Relaxed structures: Cmcm TlI(010) on P-31m SrSb2O6(10-11)

3 cells of TlI(010) on 2 of SrSb2O6(10-11), with [001] along [1-210]; the film is strained by +2.2% and +1.4% in the plane and −0.8% along its normal. The learned potential PET-MAD placed the film on the substrate, for up to three pairs of terminations. DFT then relaxed up to 6 Å on each side of the interface, with the rest of the substrate held and the rest of the film rigid, and the same atoms of each slab alone.

The interface (18 I, 72 O, 24 Sb, 12 Sr and 18 Tl atoms), relaxed in r2SCAN+rVV10:
144
Lattice="5.2861 0 0 0 14.0786 0 0 0 51.84" pbc="T T F"
O 4.782 0.345 6.798
O 3.729 3.114 6.76
O 2.139 7.385 6.798
O 1.086 10.154 6.76
Sb 5.244 2.027 7.453
O 0.985 3.767 7.489
Sb 2.601 9.067 7.453
O 3.628 10.806 7.489
Sr 0.146 6.207 7.816
Sr 2.789 13.246 7.816
O 1.722 1.429 8.185
O 4.365 8.469 8.185
Sb 2.661 3.19 8.411
Sb 0.018 10.229 8.411
O 3.3 5.043 8.852
O 0.657 12.082 8.852
O 4.269 2.214 9.144
O 1.625 9.253 9.144
O 0.986 6.155 10.169
O 3.629 13.195 10.169
O 1.959 3.378 10.28
O 4.602 10.417 10.28
Sb 2.644 5.191 10.738
Sb 0.001 12.23 10.738
O 3.63 6.897 11.053
O 0.987 13.937 11.053
Sr 0.02 2.183 11.383
Sr 2.663 9.222 11.383
O 4.29 4.482 11.625
O 1.647 11.521 11.625
Sb 0 6.186 11.912
Sb 2.643 13.225 11.912
O 3.294 0.98 12.351
O 0.651 8.02 12.351
O 1.647 5.215 12.481
O 4.29 12.254 12.481
O 0.996 2.102 13.662
O 3.639 9.142 13.662
O 4.636 6.337 13.791
O 1.992 13.377 13.791
Sb 2.643 1.131 14.23
Sb 0 8.171 14.23
O 3.639 2.835 14.518
O 0.996 9.874 14.518
Sr 2.643 5.147 14.81
Sr 0 12.187 14.81
O 4.29 0.42 15.102
O 1.647 7.459 15.102
Sb 0 2.124 15.39
Sb 2.643 9.163 15.39
O 0.651 3.957 15.829
O 3.294 10.997 15.829
O 1.647 1.153 15.958
O 4.29 8.192 15.958
O 3.639 5.08 17.14
O 0.996 12.119 17.14
O 4.636 2.275 17.269
O 1.992 9.314 17.269
Sb 0 4.108 17.708
Sb 2.643 11.148 17.708
O 0.996 5.812 17.996
O 3.639 12.852 17.996
Sr 2.643 1.085 18.288
Sr 0 8.124 18.288
O 1.647 3.397 18.58
O 4.29 10.437 18.58
Sb 2.643 5.101 18.867
Sb 0 12.14 18.867
O 3.294 6.934 19.306
O 0.651 13.974 19.306
O 4.29 4.13 19.436
O 1.647 11.169 19.436
O 3.639 1.017 20.617
O 0.996 8.057 20.617
O 1.992 5.252 20.747
O 4.636 12.291 20.747
Sb 0 0.046 21.186
Sb 2.643 7.086 21.186
O 0.996 1.744 21.477
O 3.644 8.789 21.471
Sr 5.249 4.055 21.692
Sr 2.652 11.087 21.775
O 4.299 6.379 22.039
O 1.64 13.412 22.07
Sb 2.638 1.033 22.349
Sb 0 8.085 22.355
O 3.321 2.835 22.793
O 0.666 9.913 22.815
O 4.285 0.058 22.912
O 1.658 7.122 22.92
O 1.004 4.014 23.912
O 3.65 11.017 24.089
O 1.995 1.189 24.244
O 4.641 8.219 24.229
Sb 2.615 3.044 24.649
Sb 0.01 10.058 24.698
O 3.558 4.787 24.797
O 0.972 11.782 25.06
Sr 5.183 14.071 25.2
Sr 2.565 7.031 25.254
O 4.292 2.474 25.582
Sb 0.013 4.229 25.581
O 1.678 9.385 25.566
Sb 2.702 11.124 25.842
O 0.37 5.96 26.187
O 1.559 3.213 26.298
O 3.329 12.843 26.297
O 4.276 10.011 26.389
Tl 5.105 8.042 28.246
Tl 4.549 12.968 28.668
Tl 4.881 3.494 28.797
I 2.039 10.691 28.778
I 2.459 5.937 28.921
I 2.196 1.253 29.063
I 4.926 8.369 31.788
I 4.919 3.641 31.959
I 4.891 12.965 32.039
Tl 2.297 6.084 32.206
Tl 2.253 1.234 32.303
Tl 2.264 10.636 32.284
Tl 4.907 1.278 34.97
Tl 4.907 5.971 34.97
Tl 4.907 10.664 34.97
I 2.265 3.629 35.333
I 2.265 8.322 35.333
I 2.265 13.015 35.333
I 4.906 1.283 38.274
I 4.906 5.976 38.274
I 4.906 10.669 38.274
Tl 2.264 3.626 38.639
Tl 2.264 8.319 38.639
Tl 2.264 13.012 38.639
Tl 4.902 3.628 41.393
Tl 4.902 8.321 41.393
Tl 4.902 13.014 41.393
I 2.263 1.285 41.704
I 2.263 5.978 41.704
I 2.263 10.671 41.704
I 4.902 3.635 44.709
I 4.902 8.328 44.709
I 4.902 13.021 44.709
Tl 2.26 1.282 45.001
Tl 2.26 5.974 45.001
Tl 2.26 10.667 45.001

The strained slab of Cmcm TlI(010) alone (18 I and 18 Tl atoms), relaxed in r2SCAN+rVV10:
36
Lattice="5.2861 0 0 0 14.0786 0 0 0 30.24" pbc="T T F"
Tl 4.913 3.643 6.972
Tl 4.913 8.336 6.972
Tl 4.913 13.029 6.972
I 2.27 1.299 7.235
I 2.27 5.991 7.235
I 2.27 10.684 7.235
I 4.914 3.643 10.222
I 4.914 8.336 10.222
I 4.914 13.029 10.222
Tl 2.271 1.297 10.536
Tl 2.271 5.989 10.536
Tl 2.271 10.682 10.536
Tl 4.915 1.29 13.286
Tl 4.915 5.983 13.286
Tl 4.915 10.676 13.286
I 2.273 3.641 13.649
I 2.273 8.334 13.649
I 2.273 13.027 13.649
I 4.914 1.295 16.59
I 4.914 5.988 16.59
I 4.914 10.68 16.59
Tl 2.272 3.638 16.955
Tl 2.272 8.331 16.955
Tl 2.272 13.024 16.955
Tl 4.91 3.64 19.709
Tl 4.91 8.333 19.709
Tl 4.91 13.026 19.709
I 2.271 1.297 20.02
I 2.271 5.99 20.02
I 2.271 10.682 20.02
I 4.91 3.647 23.025
I 4.91 8.339 23.025
I 4.91 13.032 23.025
Tl 2.268 1.293 23.317
Tl 2.268 5.986 23.317
Tl 2.268 10.679 23.317
